Relaxed structures from a DFT study of these cases:
- solid Fe(C5H4SiMe3)2 (C5H4SiMe3 has SMILES C[Si](C)(C)c1cc[cH-]c1); molecular crystal, 2 formula units per primitive cell
- gaseous Fe(C5H4SiMe3)2 (C5H4SiMe3 has SMILES C[Si](C)(C)c1cc[cH-]c1); 2 formula units per primitive cell

They can include metastable forms, forms that only their symmetry keeps from distorting, and reference structures, such as a clean host or a free molecule. Many lattices were held, and may come from another functional.

The crystal (FeSi2C16H26), relaxed in rev-vdW-DF2 with the lattice free:
{"group": "P2_1/c", "cell": {"a": 6.094, "b": 7.98, "c": 16.842, "beta": 94.9}, "sites": [["C", "4e", 0.0193, 0.101, 0.6741], ["C", "4e", 0.0754, 0.0065, 0.8842], ["C", "4e", 0.0921, 0.1705, 0.9183], ["C", "4e", 0.1184, 0.7132, 0.5556], ["C", "4e", 0.1458, 0.0555, 0.1118], ["C", "4e", 0.2641, 0.5749, 0.5739], ["C", "4e", 0.4302, 0.1364, 0.5809], ["C", "4e", 0.4307, 0.2136, 0.2488], ["Fe", "2a", 0, 0, 0], ["H", "4e", 0.0782, 0.6534, 0.7795], ["H", "4e", 0.0796, 0.5232, 0.1948], ["H", "4e", 0.0918, 0.5816, 0.8802], ["H", "4e", 0.1593, 0.671, 0.026], ["H", "4e", 0.2094, 0.5624, 0.3602], ["H", "4e", 0.2399, 0.2474, 0.9247], ["H", "4e", 0.3294, 0.0949, 0.5271], ["H", "4e", 0.3307, 0.1518, 0.2919], ["H", "4e", 0.4314, 0.6291, 0.2616], ["H", "4e", 0.4354, 0.5679, 0.5599], ["H", "4e", 0.442, 0.7219, 0.9381], ["H", "4e", 0.4872, 0.5251, 0.8917], ["H", "4e", 0.4983, 0.6714, 0.7233], ["Si", "4e", 0.2562, 0.2408, 0.6534]]}

A free molecule (16 C, 1 Fe, 26 H and 2 Si atoms), relaxed in rev-vdW-DF2:
45
pbc="F F F"
H 4.064 -3.485 -2.62
H 4.463 -1.874 -1.973
H 4.082 -3.207 -0.86
H 0.532 -1.362 -3.695
H 2.096 -0.513 -3.655
H 1.985 -2.138 -4.366
H -0.128 -3.594 -1.67
H 1.156 -4.295 -0.656
H 1.165 -4.567 -2.411
H -4.064 3.485 2.62
H -4.463 1.874 1.973
H -4.082 3.207 0.86
H -0.532 1.362 3.695
H -2.096 0.513 3.655
H -1.985 2.138 4.366
H -1.165 4.567 2.411
H 0.128 3.594 1.67
H -1.156 4.295 0.656
H 1.732 1.931 1.093
H 0.892 -0.119 2.666
H -1.732 -1.931 -1.093
H -0.892 0.119 -2.666
H 2.273 0.934 -1.356
H 0.918 -2.372 1.184
H -2.273 -0.934 1.356
H -0.918 2.372 -1.184
C 3.819 -2.757 -1.83
C 1.615 -1.498 -3.549
C 0.948 -3.821 -1.629
C -3.819 2.757 1.83
C -1.615 1.498 3.549
C -0.948 3.821 1.629
C 1.656 0.886 0.8
C 1.214 -0.194 1.63
C -1.656 -0.886 -0.8
C -1.214 0.194 -1.63
C 1.943 0.353 -0.496
C 1.231 -1.387 0.842
C -1.943 -0.353 0.496
C -1.231 1.387 -0.842
C 1.685 -1.068 -0.491
C -1.685 1.068 0.491
Si 1.996 -2.279 -1.879
Si -1.996 2.279 1.879
Fe 0 0 0

A free molecule (16 C, 1 Fe, 26 H and 2 Si atoms), relaxed in rev-vdW-DF2:
45
pbc="F F F"
H 3.01 -3.872 -2.162
H 3.229 -2.345 -3.053
H 3.825 -2.491 -1.385
H -1.006 -2.382 -2.241
H 0.122 -2.166 -3.6
H 0.004 -3.743 -2.788
H 0.047 -2.604 0.679
H 1.796 -2.611 1.004
H 1.037 -4.007 0.211
H -3.242 2.511 2.903
H -2.823 1.494 4.304
H -3.692 0.791 2.916
H -0.667 -0.702 4.03
H 0.232 -0.939 2.512
H -1.48 -1.413 2.62
H 1.031 2.068 2.523
H -0.214 3.339 2.543
H 0.102 2.387 4.01
H 1.371 2.877 -2.516
H 1.87 2.754 0.145
H -2.084 -0.029 -2.599
H -1.806 2.665 -2.475
H 1.034 0.355 -3.423
H 1.852 0.149 0.879
H -1.784 -1.016 -0.098
H -1.324 3.339 0.096
C 3.005 -2.774 -2.063
C -0.009 -2.654 -2.62
C 1.024 -2.907 0.276
C -2.905 1.506 3.205
C -0.745 -0.654 2.931
C 0.034 2.331 2.911
C 1.456 1.969 -1.923
C 1.719 1.904 -0.517
C -1.912 0.556 -1.698
C -1.766 1.978 -1.632
C 1.278 0.631 -2.398
C 1.704 0.523 -0.133
C -1.748 0.037 -0.372
C -1.51 2.329 -0.268
C 1.43 -0.289 -1.295
C -1.496 1.131 0.537
Si 1.348 -2.152 -1.416
Si -1.263 1.071 2.39
Fe -0.083 1.056 -0.951

A free molecule (16 C, 1 Fe, 26 H and 2 Si atoms), relaxed in rev-vdW-DF2:
45
pbc="F F F"
H -2.686 -4.355 2.681
H -3.744 -3.282 1.73
H -2.498 -4.251 0.913
H -1.243 -0.435 3.741
H -2.949 -0.881 3.51
H -1.883 -1.93 4.469
H 1.016 -2.201 2.285
H 0.507 -3.549 1.244
H 0.324 -3.676 3.006
H 3.313 3.766 -1.619
H 3.988 2.892 -3.017
H 4.253 2.278 -1.366
H 2.836 0.126 -3.82
H 1.474 -0.597 -2.928
H 3.077 -0.479 -2.168
H -0.233 2.093 -3.36
H 0.49 3.644 -2.876
H 1.139 2.766 -4.277
H -2.668 1.485 -1.326
H -0.87 -0.087 -2.609
H 0.785 0.183 2.63
H -0.762 2.369 2.211
H -3.064 0.455 1.143
H -0.137 -2.072 -0.927
H 2.224 -0.273 0.389
H -0.259 3.279 -0.286
C -2.715 -3.667 1.821
C -1.925 -1.283 3.577
C 0.251 -2.982 2.153
C 3.519 2.764 -2.028
C 2.364 0.042 -2.828
C 0.718 2.639 -3.266
C -2.205 0.583 -0.928
C -1.252 -0.244 -1.602
C 0.767 0.789 1.728
C -0.046 1.946 1.508
C -2.413 0.034 0.379
C -0.871 -1.296 -0.71
C 1.531 0.554 0.539
C 0.225 2.425 0.186
C -1.588 -1.142 0.535
C 1.208 1.569 -0.437
Si -1.482 -2.257 2.028
Si 1.938 1.744 -2.146
Fe -0.458 0.514 0.118
